Relaxed crystal structures

BeNH (P4/nmm), relaxed in HSE06:
{"group": "P4/nmm", "origin": 1, "cell": {"a": 3.062, "c": 5.013}, "sites": [["Be", "2a", 0, 0, 0], ["N", "2c", 0, 0.5, 0.1608], ["H", "2c", 0, 0.5, 0.3623]]}

Na2TiN2 (I-42d), relaxed in HSE06:
{"group": "I-42d", "cell": {"a": 5.557, "c": 8.666}, "sites": [["Na", "8d", 0.5708, 0.25, 0.125], ["Ti", "4a", 0, 0, 0], ["N", "8d", 0.1415, 0.25, 0.125]]}

RaBe2N2 (I4/mcm), relaxed in HSE06:
{"group": "I4/mcm", "cell": {"a": 5.657, "c": 8.803}, "sites": [["Ra", "4a", 0, 0, 0.25], ["Be", "8h", 0.1289, 0.6289, 0], ["N", "8h", 0.3346, 0.8346, 0]]}

Na2TiN2 (I-42d), relaxed in HSE06:
{"group": "I-42d", "cell": {"a": 5.55, "c": 8.981}, "sites": [["Na", "8c", 0, 0, 0.3337], ["Ti", "4a", 0, 0, 0], ["N", "8d", 0.1356, 0.25, 0.125]]}

Na2TiN2 (P42/mcm), relaxed in HSE06:
{"group": "P4_2/mcm", "cell": {"a": 5.816, "c": 5.452}, "sites": [["Na", "4e", 0, 0.5, 0.25], ["Ti", "2b", 0, 0, 0.25], ["N", "4i", 0.165, 0.165, 0]]}
